Relaxed surfaces of HfPtPd4Pb2 (I4/mmm)

Miller indices refer to the conventional cell with roughly a = 4.0 Å, c = 20.5 Å. A slab's termination, or an adsorbate's site, needn't be the most stable one. Unless it was free, the lattice is the bulk crystal's, which may come from another functional.

A (001) slab (2 Hf, 4 Pb, 8 Pd and 2 Pt atoms), relaxed in r2SCAN:
16
Lattice="3.9697 0 0 0 3.9697 0 0 0 33.2376" pbc="T T F"
Pb 0 0 7.535
Pd 1.985 0 9.497
Pd 0 1.985 9.497
Pt 0 0 11.499
Hf 1.985 1.985 11.472
Pd 1.985 0 13.47
Pd 0 1.985 13.47
Pb 0 0 15.457
Pb 1.985 1.985 17.781
Pd 1.985 0 19.767
Pd 0 1.985 19.767
Pt 1.985 1.985 21.739
Hf 0 0 21.766
Pd 1.985 0 23.741
Pd 0 1.985 23.741
Pb 1.985 1.985 25.703
